Relaxed structures from a DFT study of Co substituting for Si at the coincidence interface of Si-terminated CoSi2(111) with Ta-terminated WC-type TaN(0001)

They can include metastable forms and reference structures, such as a clean host or a free molecule. Learned potentials proposed many of the starting structures, and made any amorphous part.

A periodic cell (Co36N36Si69Ta48, net moment 2.5 μB), relaxed in r2SCAN with the first 45 atoms held:
189
Lattice="9.3964 3.255 0 -7.5171 6.51 0 -0.1639 0.9145 26.5371" pbc="T T T"
Si 1.687 0.742 0.128
Si -0.131 4.011 0.103
Si 3.576 4.045 0.129
Si 7.318 3.988 0.099
Si -3.946 4.058 0.101
Si -2.024 7.272 0.135
Si 1.707 7.274 0.096
N 1.868 2.199 21.622
N -0.972 2.737 21.575
N 6.531 3.838 21.599
N 3.727 4.382 21.619
N 0.939 4.903 21.608
N -1.88 5.462 21.583
N -4.708 6.033 21.604
N 5.61 6.568 21.572
N -2.832 8.194 21.626
N 2.803 7.103 21.67
N -0.011 7.632 21.677
N 1.852 9.805 21.669
Ta 0.573 3.221 23.025
Ta 5.259 4.99 23.018
Ta -3.072 6.56 23.031
Ta -2.212 3.837 23.082
Ta 8.086 4.396 23.073
Ta 2.438 5.461 23.113
Ta -0.325 5.97 23.085
Ta -5.94 7.055 23.11
Ta 4.397 7.661 23.074
Ta -1.253 8.77 23.114
Ta 3.425 2.756 23.169
Ta 1.547 8.18 23.328
Si 5.187 3.729 25.204
Si 1.699 3.808 25.207
Si 3.328 7.011 25.234
Si -0.369 7.232 25.238
Si -4.138 7.261 25.209
Si 1.672 10.322 25.232
Si -2.219 3.852 25.54
Co -0.35 2.758 25.626
Co -2.204 6.015 25.647
Co 5.301 6.028 25.629
Co -5.937 5.936 25.697
Co 1.456 6.027 25.702
Co -0.284 9.345 25.703
Co 3.421 2.764 26.134
Si -0.169 1.847 1.577
Si -5.804 5.103 1.588
Si -2.033 5.112 1.584
Si 1.707 5.113 1.591
Si 5.467 5.121 1.579
Si -0.157 8.373 1.592
Si 3.598 1.856 1.794
Co -3.916 4.029 2.348
Co 7.35 4.036 2.348
Co 1.682 0.751 2.383
Co -0.165 4.018 2.352
Co 3.595 4.064 2.386
Co -2.004 7.263 2.391
Co 1.715 7.282 2.356
Si -2.042 2.946 3.16
Si 1.709 2.943 3.168
Si 5.487 2.951 3.162
Si -3.917 6.19 3.165
Si -0.137 6.178 3.172
Si 3.6 6.224 3.161
Si 1.69 9.443 3.17
Si 1.72 0.775 4.693
Si -3.916 4.037 4.67
Si -0.154 4.033 4.677
Si 3.605 4.032 4.694
Si 7.362 4.045 4.672
Si -2.025 7.289 4.701
Si 1.719 7.287 4.682
Co 5.497 2.955 5.449
Co 3.601 6.2 5.447
Co 1.725 2.946 5.46
Co -2.036 2.965 5.456
Co -3.907 6.209 5.455
Co -0.151 6.198 5.472
Co 1.717 9.46 5.463
Si -0.162 1.871 6.221
Si 3.617 1.874 6.225
Si 1.728 5.117 6.239
Si 5.489 5.126 6.238
Si -0.151 8.372 6.242
Si 3.607 8.372 6.197
Si -2.03 5.125 6.258
Si -2.047 2.987 7.749
Si 5.524 2.972 7.737
Si -3.868 6.242 7.742
Si 3.605 6.181 7.738
Si 1.73 2.957 7.754
Si -0.149 6.194 7.771
Si 1.733 9.457 7.758
Co -0.196 1.894 8.54
Co 3.659 1.923 8.54
Co 5.492 5.128 8.541
Co 3.682 8.348 8.485
Co -2.039 5.142 8.602
Co 1.73 5.101 8.562
Co -0.144 8.365 8.561
Si -5.777 7.298 9.102
Si 1.78 7.293 9.25
Si -3.867 3.991 9.447
Si 7.334 4.035 9.369
Si -0.164 4.058 9.367
Si 3.639 4.086 9.42
Si -2.025 7.317 9.366
Si 3.689 8.394 10.731
Si -0.209 1.897 10.791
Si 3.591 1.906 10.787
Si 1.715 5.097 10.819
Si -0.1 8.368 10.794
Si -2.019 5.202 10.85
Co 5.499 5.175 10.878
Co -5.842 7.337 11.297
Co 1.904 7.3 11.544
Co 7.366 3.873 11.796
Co -0.226 4.137 11.836
Co 3.476 4.063 11.866
Co -2.079 7.296 11.913
Co -3.706 4.163 12.05
Si 5.357 3.03 12.119
Si 3.797 6.251 12.092
Si 0.03 6.412 12.133
Si -2 2.729 12.222
Si 1.674 2.831 12.242
Si 1.865 9.518 12.235
Si -4.201 6.346 12.254
Ta 5.318 4.94 14.101
Ta 3.439 2.77 14.287
Ta 8.133 4.356 14.332
Ta 2.448 5.462 14.265
Ta -5.96 7.127 14.284
Ta 4.357 7.68 14.334
Ta -1.219 8.674 14.348
Ta 0.542 3.31 14.432
Ta -2.211 3.893 14.427
Ta -3.104 6.545 14.439
Ta 1.535 8.115 14.355
Ta -0.388 5.967 14.462
N 3.743 4.385 15.714
N 1.868 2.22 15.8
N -0.986 2.74 15.85
N 6.553 3.842 15.754
N -4.724 6.02 15.82
N 5.591 6.557 15.774
N 2.791 7.073 15.808
N -2.819 8.189 15.833
N 1.863 9.791 15.796
N 0.918 4.91 15.869
N -1.916 5.461 15.922
N -0.015 7.622 15.868
Ta 3.43 2.756 17.241
Ta 5.297 4.922 17.203
Ta 2.488 5.462 17.247
Ta 0.608 3.287 17.281
Ta -2.226 3.827 17.284
Ta 8.119 4.373 17.254
Ta -0.33 6.006 17.31
Ta -3.162 6.559 17.292
Ta -5.974 7.093 17.254
Ta 4.352 7.632 17.251
Ta 1.548 8.176 17.278
Ta -1.273 8.727 17.265
N 1.867 2.205 18.715
N -0.965 2.741 18.72
N 6.55 3.84 18.699
N 3.737 4.38 18.697
N 0.93 4.921 18.726
N -1.899 5.465 18.733
N -4.728 6.009 18.717
N 5.604 6.546 18.701
N 2.795 7.092 18.727
N -0.014 7.641 18.742
N -2.84 8.19 18.722
N 1.857 9.8 18.726
Ta 5.297 4.922 20.143
Ta 3.426 2.756 20.179
Ta 0.611 3.29 20.163
Ta -2.216 3.836 20.16
Ta 8.117 4.371 20.17
Ta 2.49 5.468 20.181
Ta -0.322 6.009 20.189
Ta -3.152 6.557 20.168
Ta -5.975 7.093 20.182
Ta 4.358 7.643 20.17
Ta 1.547 8.179 20.229
Ta -1.272 8.721 20.185

A slab (Co36N36Si69Ta48), relaxed in r2SCAN with the first 45 atoms held:
189
Lattice="9.3964 3.255 0 -7.5171 6.51 0 0 0 37.41" pbc="T T F"
N -0.974 2.744 13.722
N -3.788 3.32 13.722
N 6.529 3.841 13.749
N 0.934 4.908 13.749
N -1.882 5.469 13.722
N -4.71 6.039 13.749
N -0.03 0.044 13.817
N 4.682 1.687 13.768
N 1.865 2.205 13.768
N 3.722 4.386 13.768
N 2.799 7.108 13.817
N -0.016 7.635 13.817
Ta -1.312 1.146 15.223
Ta 0.571 3.227 15.17
Ta -2.215 3.844 15.227
Ta -5.002 4.412 15.223
Ta 5.255 4.995 15.17
Ta -0.329 5.974 15.223
Ta -3.073 6.565 15.17
Ta 1.574 0.55 15.258
Ta 6.261 2.263 15.258
Ta 3.423 2.759 15.314
Ta 2.434 5.465 15.258
Ta 1.544 8.184 15.473
Si -0.207 0.553 17.38
Si 5.188 3.728 17.352
Si 1.702 3.803 17.352
Si 3.328 7.006 17.38
Si -0.368 7.228 17.38
Si -4.138 7.257 17.352
Si -2.215 3.844 17.686
Co -0.345 2.753 17.779
Co 7.234 2.831 17.846
Co -5.937 5.933 17.846
Co -2.204 6.009 17.779
Co 1.456 6.023 17.846
Co 5.302 6.026 17.779
Co 3.423 2.759 18.279
Si 1.526 1.652 18.813
Si -0.294 4.922 18.784
Si 7.155 4.897 18.784
Si -4.108 4.968 18.784
Si 3.413 4.956 18.813
Si -2.187 8.18 18.813
Si 1.544 8.184 18.778
Ta 1.543 0.589 6.506
Ta -1.275 1.131 6.505
Ta 6.243 2.217 6.506
Ta 3.423 2.76 6.504
Ta 0.605 3.302 6.502
Ta -2.215 3.845 6.5
Ta -5.035 4.388 6.505
Ta 5.302 4.929 6.503
Ta 2.483 5.473 6.506
Ta -0.335 6.016 6.505
Ta -3.155 6.558 6.502
Ta 1.544 8.185 6.511
N -0.022 0.045 7.985
N 4.677 1.676 7.98
N 1.858 2.216 7.98
N -0.962 2.758 7.977
N -3.782 3.303 7.977
N 6.555 3.844 7.98
N 3.735 4.387 7.98
N 0.918 4.93 7.98
N -1.9 5.473 7.977
N -4.721 6.015 7.98
N 2.795 7.101 7.985
N -0.02 7.643 7.985
Ta 1.543 0.589 9.412
Ta -1.275 1.13 9.409
Ta 6.243 2.216 9.412
Ta 3.423 2.759 9.409
Ta 0.605 3.301 9.405
Ta -2.215 3.844 9.401
Ta -5.036 4.388 9.409
Ta 5.301 4.929 9.405
Ta 2.483 5.473 9.412
Ta -0.334 6.016 9.409
Ta -3.154 6.558 9.405
Ta 1.544 8.184 9.424
N -0.024 0.041 10.88
N 4.678 1.679 10.866
N 1.86 2.213 10.866
N -0.964 2.755 10.858
N -3.784 3.306 10.857
N 6.554 3.842 10.863
N 3.732 4.386 10.866
N 0.92 4.93 10.862
N -1.896 5.473 10.857
N -4.722 6.017 10.863
N 2.793 7.104 10.88
N -0.017 7.643 10.88
Ta 1.541 0.589 12.331
Ta -1.28 1.123 12.32
Ta 6.244 2.214 12.331
Ta 3.423 2.759 12.331
Ta 0.607 3.297 12.304
Ta -2.215 3.844 12.299
Ta -5.039 4.396 12.32
Ta 5.297 4.929 12.304
Ta 2.485 5.475 12.331
Ta -0.325 6.014 12.321
Ta -3.152 6.562 12.304
Ta 1.544 8.184 12.376
Si -0.338 2.748 20.259
Si 7.189 2.76 20.268
Si -5.973 6.007 20.268
Si -2.202 6.015 20.258
Si 1.541 6.018 20.269
Si 5.297 6.022 20.259
Si 3.425 2.758 20.473
Co -4.089 4.934 21.028
Co -0.332 4.922 21.029
Co 7.176 4.929 21.027
Co 1.545 8.184 21.04
Co 1.509 1.653 21.073
Co 3.425 4.969 21.073
Co -2.178 8.162 21.072
Si -0.364 0.576 21.849
Si -2.214 3.842 21.808
Si -0.31 7.079 21.85
Si 3.427 7.128 21.849
Si 1.539 3.846 21.851
Si 5.309 3.846 21.851
Si -4.092 7.09 21.851
Si -4.089 4.934 23.346
Si -0.326 4.925 23.346
Si 7.18 4.925 23.345
Si 1.548 1.669 23.38
Si 3.425 4.931 23.38
Si -2.206 8.184 23.379
Si 1.549 8.183 23.365
Co -0.341 0.591 24.144
Co -2.211 3.842 24.085
Co 1.547 3.84 24.15
Co 5.305 3.844 24.149
Co -4.086 7.097 24.15
Co -0.329 7.088 24.143
Co 3.435 7.104 24.145
Si 7.183 2.749 24.895
Si -0.332 2.757 24.893
Si 3.427 2.756 24.908
Si -5.975 6.019 24.896
Si -2.21 6.01 24.893
Si 1.555 6.013 24.896
Si 5.307 6.011 24.894
Si -2.209 3.84 26.325
Si -0.349 0.596 26.44
Si 1.554 3.827 26.443
Si 5.297 3.845 26.442
Si -4.075 7.104 26.442
Si -0.326 7.072 26.44
Si 3.451 7.109 26.44
Co 7.168 2.711 27.2
Co -0.38 2.788 27.223
Co 3.431 2.756 27.226
Co -2.21 5.949 27.224
Co 1.6 6.013 27.202
Co 5.364 6.037 27.224
Co -5.992 6.051 27.202
Si 7.188 4.831 27.911
Si -4.165 4.972 27.912
Si -0.246 4.969 27.911
Si 1.531 1.692 27.991
Si 3.459 4.931 27.993
Si -2.215 8.152 27.99
Si 1.552 8.18 27.956
Co -2.208 3.839 28.741
Si -0.269 2.725 29.53
Si 3.432 2.755 29.52
Si 7.182 2.775 29.512
Si -5.943 6.004 29.513
Si 1.537 5.993 29.513
Si 5.254 5.973 29.53
Si -2.211 6.077 29.529
Co -4.046 4.897 30.18
Co -0.371 4.905 30.178
Co 7.194 4.97 30.177
Co 1.552 8.18 30.237
Co 1.555 1.668 30.311
Co 3.428 4.923 30.315
Co -2.207 8.183 30.312
Si -0.338 0.547 30.867
Si 5.328 3.823 30.908
Si 1.556 3.865 30.909
Si -4.111 7.088 30.909
Si -0.291 7.106 30.866
Si 3.403 7.124 30.869

A slab (Co36N36Si69Ta48, net moment 2.2 μB), relaxed in r2SCAN with the first 45 atoms held:
189
Lattice="9.3964 3.255 0 -7.5171 6.51 0 0 0 37.41" pbc="T T F"
N -0.974 2.744 13.722
N -3.788 3.32 13.722
N 6.529 3.841 13.749
N 0.934 4.908 13.749
N -1.882 5.469 13.722
N -4.71 6.039 13.749
N -0.03 0.044 13.817
N 4.682 1.687 13.768
N 1.865 2.205 13.768
N 3.722 4.386 13.768
N 2.799 7.108 13.817
N -0.016 7.635 13.817
Ta -1.312 1.146 15.223
Ta 0.571 3.227 15.17
Ta -2.215 3.844 15.227
Ta -5.002 4.412 15.223
Ta 5.255 4.995 15.17
Ta -0.329 5.974 15.223
Ta -3.073 6.565 15.17
Ta 1.574 0.55 15.258
Ta 6.261 2.263 15.258
Ta 3.423 2.759 15.314
Ta 2.434 5.465 15.258
Ta 1.544 8.184 15.473
Si -0.207 0.553 17.38
Si 5.188 3.728 17.352
Si 1.702 3.803 17.352
Si 3.328 7.006 17.38
Si -0.368 7.228 17.38
Si -4.138 7.257 17.352
Si -2.215 3.844 17.686
Co -0.345 2.753 17.779
Co 7.234 2.831 17.846
Co -5.937 5.933 17.846
Co -2.204 6.009 17.779
Co 1.456 6.023 17.846
Co 5.302 6.026 17.779
Co 3.423 2.759 18.279
Si 1.526 1.652 18.813
Si -0.294 4.922 18.784
Si 7.155 4.897 18.784
Si -4.108 4.968 18.784
Si 3.413 4.956 18.813
Si -2.187 8.18 18.813
Si 1.544 8.184 18.778
Ta 1.543 0.589 6.506
Ta -1.275 1.131 6.505
Ta 6.243 2.217 6.506
Ta 3.423 2.76 6.504
Ta 0.605 3.302 6.502
Ta -2.215 3.845 6.5
Ta -5.035 4.388 6.505
Ta 5.302 4.929 6.502
Ta 2.483 5.473 6.506
Ta -0.335 6.016 6.505
Ta -3.155 6.558 6.502
Ta 1.544 8.185 6.511
N -0.022 0.045 7.985
N 4.677 1.676 7.98
N 1.858 2.216 7.98
N -0.962 2.758 7.977
N -3.782 3.303 7.977
N 6.555 3.844 7.98
N 3.735 4.387 7.98
N 0.918 4.93 7.98
N -1.9 5.473 7.977
N -4.721 6.015 7.98
N 2.795 7.101 7.985
N -0.02 7.643 7.985
Ta 1.543 0.589 9.412
Ta -1.275 1.13 9.409
Ta 6.243 2.216 9.412
Ta 3.423 2.759 9.409
Ta 0.605 3.301 9.405
Ta -2.215 3.844 9.401
Ta -5.036 4.388 9.409
Ta 5.301 4.929 9.405
Ta 2.483 5.473 9.412
Ta -0.334 6.016 9.409
Ta -3.154 6.558 9.405
Ta 1.544 8.184 9.424
N -0.024 0.041 10.88
N 4.678 1.679 10.866
N 1.86 2.214 10.866
N -0.964 2.755 10.858
N -3.784 3.306 10.857
N 6.554 3.842 10.863
N 3.732 4.386 10.866
N 0.92 4.93 10.862
N -1.896 5.473 10.857
N -4.722 6.017 10.863
N 2.793 7.104 10.88
N -0.017 7.643 10.88
Ta 1.541 0.589 12.331
Ta -1.28 1.123 12.32
Ta 6.244 2.214 12.331
Ta 3.423 2.759 12.331
Ta 0.607 3.297 12.304
Ta -2.215 3.844 12.299
Ta -5.038 4.396 12.32
Ta 5.297 4.929 12.304
Ta 2.485 5.475 12.331
Ta -0.325 6.014 12.321
Ta -3.152 6.562 12.304
Ta 1.544 8.184 12.376
Si -0.34 2.749 20.262
Si 7.189 2.764 20.268
Si -5.971 6.006 20.269
Si -2.202 6.013 20.258
Si 1.537 6.018 20.269
Si 5.297 6.022 20.259
Si 3.423 2.759 20.471
Co -4.083 4.93 21.031
Co -0.335 4.92 21.033
Co 7.174 4.933 21.032
Co 1.544 8.186 21.037
Co 1.51 1.653 21.072
Co 3.421 4.969 21.07
Co -2.179 8.163 21.069
Si -2.212 3.842 21.842
Si 5.309 3.848 21.842
Si -4.092 7.09 21.842
Si -0.311 7.08 21.843
Si 3.428 7.128 21.841
Si -0.364 0.58 21.852
Si 1.535 3.845 21.853
Si 1.54 1.673 23.38
Si -4.083 4.927 23.352
Si -0.334 4.924 23.355
Si 3.418 4.931 23.377
Si 7.183 4.931 23.355
Si -2.208 8.181 23.374
Si 1.546 8.192 23.358
Co -0.341 0.597 24.147
Co -2.205 3.838 24.141
Co 1.537 3.839 24.146
Co 5.304 3.843 24.13
Co -4.091 7.097 24.131
Co -0.328 7.092 24.132
Co 3.428 7.107 24.126
Si -0.336 2.758 24.945
Si 3.424 2.756 24.888
Si 7.18 2.755 24.884
Si -5.973 6.016 24.884
Si -2.209 6.01 24.88
Si 1.55 6.014 24.883
Si 5.303 6.013 24.877
Si -0.339 0.589 26.442
Si -2.208 3.844 26.439
Si 1.549 3.837 26.441
Si 5.308 3.84 26.434
Si -4.094 7.1 26.434
Si -0.332 7.092 26.438
Si 3.428 7.1 26.43
Co 7.184 2.749 27.188
Co 3.431 2.757 27.191
Co -5.975 6.014 27.182
Co -2.216 6.013 27.185
Co 1.551 6.009 27.182
Co 5.307 6.012 27.179
Co -0.331 2.756 27.267
Si 1.563 1.664 27.972
Si -4.096 4.926 27.956
Si -0.331 4.942 27.964
Si 3.43 4.927 27.963
Si 7.172 4.915 27.964
Si -2.211 8.179 27.969
Si 1.549 8.176 27.964
Si 7.176 2.742 29.488
Si 3.443 2.756 29.488
Si -5.973 6.009 29.484
Si -2.22 6.027 29.486
Si 1.551 6.011 29.485
Si 5.303 6.012 29.482
Co -0.33 2.754 29.572
Co 1.537 1.683 30.249
Co -4.104 4.937 30.241
Co -0.34 4.909 30.239
Co 3.444 4.931 30.249
Co 7.202 4.929 30.24
Co 1.542 8.163 30.25
Co -2.211 8.179 30.26
Si -0.329 0.535 30.885
Si -2.256 3.862 30.878
Si 1.588 3.869 30.883
Si 5.334 3.856 30.897
Si -4.118 7.107 30.896
Si -0.33 7.062 30.896
Si 3.426 7.096 30.888
